Relaxed structures: P21/m NbSe3(001) on Pnma Sr2Sn(100)

3 cells of NbSe3(001) on 2 of Sr2Sn(100), with [100] along [001]; the film is strained by +2.0% and +0.0% in the plane and −0.4% along its normal. The learned potential PET-MAD placed the film on the substrate, for up to three pairs of terminations. DFT then relaxed up to 6 Å on each side of the interface, with the rest of the substrate held and the rest of the film rigid, and the same atoms of each slab alone.

The interface (18 Nb, 54 Se, 24 Sn and 48 Sr atoms), relaxed in r2SCAN+rVV10:
144
Lattice="0 10.0776 0 -10.7009 0 0 0 0 51.84" pbc="T T F"
Sr -9.361 8.2 6.668
Sr -4.01 8.2 6.668
Sr -9.365 4.123 7.149
Sr -4.014 4.123 7.149
Sn -6.684 6.237 7.935
Sn -1.333 6.237 7.935
Sn -9.36 1.127 8.385
Sn -4.01 1.127 8.385
Sr -6.685 9.497 9.103
Sr -1.334 9.497 9.103
Sr -6.683 3.242 10.076
Sr -1.332 3.242 10.076
Sr -9.356 6.861 10.53
Sr -4.005 6.861 10.53
Sr -9.363 0.743 11.694
Sr -4.013 0.743 11.694
Sn -9.363 3.962 12.492
Sn -4.013 3.962 12.492
Sn -6.688 9 12.473
Sn -1.338 9 12.473
Sr -6.688 5.782 13.27
Sr -1.338 5.782 13.27
Sr -6.688 1.824 14.4
Sr -1.338 1.824 14.4
Sr -9.363 8.253 14.758
Sr -4.013 8.253 14.758
Sr -9.363 4.296 15.889
Sr -4.013 4.296 15.889
Sn -9.363 1.077 16.686
Sn -4.013 1.077 16.686
Sn -6.688 6.116 16.666
Sn -1.338 6.116 16.666
Sr -6.688 9.335 17.464
Sr -1.338 9.335 17.464
Sr -6.688 3.214 18.595
Sr -1.338 3.214 18.595
Sr -9.363 6.863 18.952
Sr -4.013 6.863 18.952
Sr -9.363 0.743 20.083
Sr -4.013 0.743 20.083
Sn -9.363 3.962 20.88
Sn -4.013 3.962 20.88
Sn -6.688 9 20.861
Sn -1.338 9 20.861
Sr -6.688 5.782 21.658
Sr -1.338 5.782 21.658
Sr -6.688 1.824 22.789
Sr -1.338 1.824 22.789
Sr -9.363 8.253 23.146
Sr -4.013 8.253 23.146
Sr -9.363 4.296 24.277
Sr -4.013 4.296 24.277
Sn -9.363 1.077 25.074
Sn -4.013 1.077 25.074
Sn -6.688 6.116 25.055
Sn -1.338 6.116 25.055
Sr -6.642 9.344 25.74
Sr -1.376 9.349 25.68
Sr -6.626 3.117 27.043
Sr -1.377 3.111 27.032
Sr -9.342 6.637 27.333
Sr -4.002 6.642 27.474
Sr -9.36 0.393 28.565
Sn -1.395 8.546 28.738
Sn -6.614 8.545 28.837
Sr -4.021 0.422 28.878
Sn -9.341 3.672 29.074
Sn -3.985 3.741 29.354
Sr -6.93 5.736 30.442
Sr -0.912 5.802 30.431
Sr -1.121 2.025 31.147
Sr -7.01 2.014 31.246
Se -2.198 9.372 31.327
Se -5.863 9.443 31.4
Se -9.466 0.007 31.818
Se -9.435 6.825 32.608
Se -2.366 6.723 32.826
Se -4.098 3.878 32.873
Se -5.793 6.874 32.931
Se -0.496 4.123 33.032
Se -7.656 4.186 33.038
Nb -3.891 8.717 33.296
Nb -7.804 8.723 33.41
Nb -0.558 8.692 33.365
Se -5.855 9.833 34.704
Nb -2.418 4.933 34.771
Nb -9.44 5.015 34.766
Nb -5.744 4.975 34.781
Se -2.28 9.905 34.844
Se -9.454 9.749 35.072
Se -4.099 2.951 35.209
Se -0.519 3.038 35.393
Se -7.637 3.058 35.385
Se -0.534 6.819 35.441
Se -7.659 6.83 35.459
Se -4.056 6.872 35.491
Se -9.43 5.082 37.473
Se -5.864 5.082 37.473
Se -2.296 5.082 37.473
Se -9.43 8.858 37.746
Se -5.863 8.858 37.746
Se -2.296 8.858 37.746
Se -7.647 2.202 37.762
Se -4.08 2.202 37.762
Se -0.513 2.202 37.762
Nb -7.647 6.912 38.218
Nb -4.08 6.912 38.218
Nb -0.513 6.912 38.218
Nb -9.431 3.071 39.52
Nb -5.864 3.071 39.52
Nb -2.297 3.071 39.52
Se -9.43 7.776 39.98
Se -5.863 7.776 39.98
Se -2.296 7.776 39.98
Se -7.647 4.939 40.136
Se -4.08 4.939 40.136
Se -0.513 4.939 40.136
Se -7.647 1.341 40.537
Se -4.08 1.341 40.537
Se -0.513 1.341 40.537
Se -9.427 3.237 42.361
Se -5.86 3.237 42.361
Se -2.293 3.237 42.361
Se -7.644 6.218 42.607
Se -4.077 6.218 42.607
Se -0.51 6.218 42.607
Se -9.431 9.655 42.842
Se -5.864 9.655 42.842
Se -2.297 9.655 42.842
Nb -7.647 1.526 43.254
Nb -4.08 1.526 43.254
Nb -0.513 1.526 43.254
Nb -9.427 5.105 44.221
Nb -5.86 5.105 44.221
Nb -2.293 5.105 44.221
Se -9.428 0.52 44.968
Se -5.862 0.52 44.968
Se -2.295 0.52 44.968
Se -7.647 6.859 45.04
Se -4.08 6.859 45.04
Se -0.513 6.859 45.04
Se -7.644 3.449 45.228
Se -4.077 3.449 45.228
Se -0.51 3.449 45.228

The strained slab of P21/m NbSe3(001) alone (18 Nb and 54 Se atoms), relaxed in r2SCAN+rVV10:
72
Lattice="0 10.0776 0 -10.7009 0 0 0 0 26.88" pbc="T T F"
Se -9.4 0.12 6.909
Se -5.833 0.12 6.909
Se -2.266 0.12 6.909
Se -9.399 7.068 7.516
Se -5.832 7.068 7.516
Se -2.265 7.069 7.516
Se -7.617 4.26 7.657
Se -4.05 4.26 7.657
Se -0.483 4.26 7.657
Nb -7.616 8.917 8.268
Nb -4.05 8.917 8.268
Nb -0.482 8.917 8.268
Nb -9.401 5.097 9.421
Nb -5.834 5.097 9.42
Nb -2.267 5.097 9.421
Se -7.618 3.148 9.836
Se -4.051 3.148 9.836
Se -0.484 3.148 9.836
Se -9.4 9.824 9.996
Se -5.833 9.824 9.996
Se -2.266 9.824 9.996
Se -7.618 6.9 10.22
Se -4.051 6.9 10.22
Se -0.484 6.9 10.22
Se -9.4 5.062 12.188
Se -5.833 5.062 12.188
Se -2.266 5.062 12.188
Se -7.616 2.182 12.478
Se -4.049 2.182 12.478
Se -0.482 2.182 12.478
Se -9.4 8.838 12.461
Se -5.833 8.838 12.461
Se -2.266 8.838 12.461
Nb -7.617 6.892 12.933
Nb -4.05 6.892 12.933
Nb -0.483 6.892 12.933
Nb -9.4 3.05 14.236
Nb -5.833 3.05 14.236
Nb -2.266 3.05 14.236
Se -9.4 7.755 14.695
Se -5.833 7.755 14.695
Se -2.266 7.755 14.695
Se -7.616 4.919 14.851
Se -4.05 4.919 14.851
Se -0.482 4.919 14.851
Se -7.617 1.321 15.252
Se -4.05 1.321 15.252
Se -0.483 1.321 15.252
Se -9.397 3.217 17.076
Se -5.83 3.217 17.076
Se -2.263 3.217 17.076
Se -7.613 6.198 17.322
Se -4.046 6.198 17.322
Se -0.479 6.198 17.322
Se -9.401 9.635 17.558
Se -5.834 9.635 17.558
Se -2.267 9.635 17.558
Nb -7.617 1.506 17.969
Nb -4.05 1.506 17.969
Nb -0.483 1.506 17.969
Nb -9.397 5.085 18.936
Nb -5.83 5.085 18.936
Nb -2.263 5.085 18.936
Se -9.398 0.5 19.684
Se -5.831 0.5 19.684
Se -2.264 0.5 19.684
Se -7.617 6.839 19.756
Se -4.05 6.839 19.756
Se -0.483 6.839 19.756
Se -7.613 3.429 19.944
Se -4.046 3.429 19.944
Se -0.479 3.429 19.944

The interface (18 Nb, 54 Se, 24 Sn and 48 Sr atoms), relaxed in r2SCAN+rVV10:
144
Lattice="0 10.0776 0 -10.7009 0 0 0 0 53.76" pbc="T T F"
Sr -9.361 8.2 7.236
Sr -4.01 8.2 7.236
Sr -9.365 4.123 7.718
Sr -4.014 4.123 7.718
Sn -6.684 6.237 8.504
Sn -1.333 6.237 8.504
Sn -9.36 1.127 8.954
Sn -4.01 1.127 8.954
Sr -6.685 9.497 9.672
Sr -1.334 9.497 9.672
Sr -6.683 3.242 10.645
Sr -1.332 3.242 10.645
Sr -9.356 6.861 11.099
Sr -4.005 6.861 11.099
Sr -9.363 0.743 12.263
Sr -4.013 0.743 12.263
Sn -6.688 9 13.041
Sn -1.338 9 13.041
Sn -9.363 3.962 13.061
Sn -4.013 3.962 13.061
Sr -6.688 5.782 13.839
Sr -1.338 5.782 13.839
Sr -6.688 1.824 14.969
Sr -1.338 1.824 14.969
Sr -9.363 8.253 15.327
Sr -4.013 8.253 15.327
Sr -9.363 4.296 16.457
Sr -4.013 4.296 16.457
Sn -6.688 6.116 17.235
Sn -1.338 6.116 17.235
Sn -9.363 1.077 17.255
Sn -4.013 1.077 17.255
Sr -6.688 9.335 18.033
Sr -1.338 9.335 18.033
Sr -6.688 3.214 19.163
Sr -1.338 3.214 19.163
Sr -9.363 6.863 19.521
Sr -4.013 6.863 19.521
Sr -9.363 0.743 20.651
Sr -4.013 0.743 20.651
Sn -9.363 3.962 21.449
Sn -4.013 3.962 21.449
Sn -6.688 9 21.43
Sn -1.338 9 21.43
Sr -6.688 5.782 22.227
Sr -1.338 5.782 22.227
Sr -6.688 1.824 23.358
Sr -1.338 1.824 23.358
Sr -9.363 8.253 23.715
Sr -4.013 8.253 23.715
Sr -9.363 4.296 24.846
Sr -4.013 4.296 24.846
Sn -9.363 1.077 25.643
Sn -4.013 1.077 25.643
Sn -6.688 6.116 25.624
Sn -1.338 6.116 25.624
Sr -6.704 9.363 26.121
Sr -1.342 9.335 26.231
Sr -1.223 3.006 27.668
Sr -6.969 3.1 27.694
Sr -3.984 6.473 27.852
Sr -9.536 6.416 28.11
Sn -6.711 7.944 28.948
Sr -4.187 0.125 29.174
Sn -1.491 8.159 29.224
Sr -9.357 0.085 29.499
Sn -4.184 3.463 29.469
Sn -9.463 3.528 30.061
Sr -1.506 5.58 31.321
Sr -6.876 5.824 31.381
Se -2.373 9.524 31.461
Se -5.911 9.073 31.649
Se -3.807 3.667 32.09
Sr -6.428 1.952 32.158
Se -9.048 0.066 32.547
Sr -1.025 1.887 32.514
Se -9.022 6.951 33.51
Nb -3.941 8.952 33.511
Se -5.344 6.863 33.771
Se -1.996 7.148 33.834
Nb -7.178 8.856 34.032
Se -7.158 4.121 34.214
Se -0.07 4.326 34.177
Nb -10.395 8.849 34.651
Se -1.84 0.148 34.845
Se -5.395 0.43 34.886
Se -3.637 3.596 35.546
Nb -8.87 5.389 35.803
Nb -2.026 5.45 35.845
Se -8.817 0.079 35.862
Nb -5.455 5.335 35.929
Se -0.165 3.551 36.391
Se -7.189 7.284 36.385
Se -7.23 3.377 36.461
Se -0.044 7.164 36.576
Se -3.688 7.228 36.699
Se -8.995 5.282 38.52
Se -5.428 5.282 38.52
Se -1.861 5.282 38.52
Se -8.995 8.88 38.921
Se -5.428 8.88 38.921
Se -1.861 8.88 38.921
Se -7.212 1.639 39.077
Se -3.645 1.639 39.077
Se -0.078 1.639 39.077
Nb -7.212 7.011 39.537
Nb -3.645 7.011 39.537
Nb -0.078 7.011 39.537
Nb -8.995 0.775 40.839
Nb -5.428 0.775 40.839
Nb -1.861 0.775 40.839
Se -7.212 2.722 41.31
Se -3.644 2.722 41.31
Se -0.078 2.722 41.31
Se -8.995 6.142 41.294
Se -5.428 6.142 41.294
Se -1.861 6.142 41.294
Se -7.212 9.023 41.584
Se -3.645 9.023 41.584
Se -0.078 9.023 41.584
Se -8.993 0.783 43.551
Se -5.426 0.783 43.551
Se -1.859 0.783 43.551
Se -7.211 3.732 43.754
Se -3.644 3.732 43.754
Se -0.077 3.732 43.754
Se -8.991 7.114 43.927
Se -5.424 7.114 43.927
Se -1.857 7.114 43.927
Nb -7.21 9.056 44.34
Nb -3.644 9.056 44.34
Nb -0.077 9.056 44.34
Nb -8.995 2.803 45.463
Nb -5.428 2.803 45.463
Nb -1.861 2.803 45.463
Se -8.995 8.21 46.103
Se -5.428 8.21 46.103
Se -1.861 8.21 46.103
Se -7.214 0.957 46.234
Se -3.647 0.957 46.234
Se -0.08 0.957 46.234
Se -7.211 4.046 46.842
Se -3.644 4.046 46.842
Se -0.077 4.046 46.842

The strained slab of P21/m NbSe3(001) alone (18 Nb and 54 Se atoms), relaxed in r2SCAN+rVV10:
72
Lattice="0 10.0776 0 -10.7009 0 0 0 0 26.88" pbc="T T F"
Se -9.187 7.309 6.948
Se -5.62 7.309 6.948
Se -2.053 7.309 6.948
Se -9.188 0.627 7.102
Se -5.621 0.627 7.102
Se -2.054 0.627 7.102
Se -7.402 4.369 7.17
Se -3.835 4.369 7.17
Se -0.268 4.369 7.17
Nb -7.403 8.974 7.966
Nb -3.836 8.974 7.966
Nb -0.269 8.974 7.966
Nb -9.186 5.379 8.891
Nb -5.619 5.379 8.891
Nb -2.052 5.379 8.891
Se -7.402 3.41 9.286
Se -3.835 3.41 9.286
Se -0.268 3.41 9.286
Se -9.187 10.075 9.569
Se -5.62 10.075 9.569
Se -2.053 10.075 9.569
Se -7.402 7.075 9.812
Se -3.835 7.075 9.812
Se -0.268 7.075 9.812
Se -9.186 5.191 11.619
Se -5.619 5.191 11.619
Se -2.052 5.191 11.619
Se -9.186 8.79 12.02
Se -5.619 8.79 12.02
Se -2.052 8.79 12.02
Se -7.402 1.549 12.176
Se -3.835 1.549 12.176
Se -0.268 1.549 12.176
Nb -7.402 6.921 12.636
Nb -3.836 6.921 12.636
Nb -0.269 6.921 12.636
Nb -9.185 0.685 13.938
Nb -5.619 0.685 13.938
Nb -2.051 0.685 13.938
Se -7.402 2.632 14.409
Se -3.835 2.632 14.409
Se -0.268 2.632 14.409
Se -9.186 6.051 14.393
Se -5.619 6.051 14.393
Se -2.052 6.051 14.393
Se -7.402 8.932 14.683
Se -3.835 8.932 14.683
Se -0.268 8.932 14.683
Se -9.183 0.693 16.651
Se -5.616 0.693 16.651
Se -2.049 0.693 16.651
Se -7.402 3.642 16.852
Se -3.835 3.642 16.852
Se -0.268 3.642 16.852
Se -9.181 7.024 17.026
Se -5.614 7.024 17.026
Se -2.048 7.024 17.026
Nb -7.401 8.966 17.439
Nb -3.834 8.966 17.439
Nb -0.267 8.966 17.439
Nb -9.185 2.713 18.562
Nb -5.618 2.713 18.562
Nb -2.051 2.713 18.562
Se -9.186 8.12 19.202
Se -5.619 8.12 19.202
Se -2.052 8.12 19.202
Se -7.405 0.867 19.333
Se -3.838 0.867 19.333
Se -0.271 0.867 19.333
Se -7.402 3.956 19.941
Se -3.835 3.956 19.941
Se -0.268 3.956 19.941
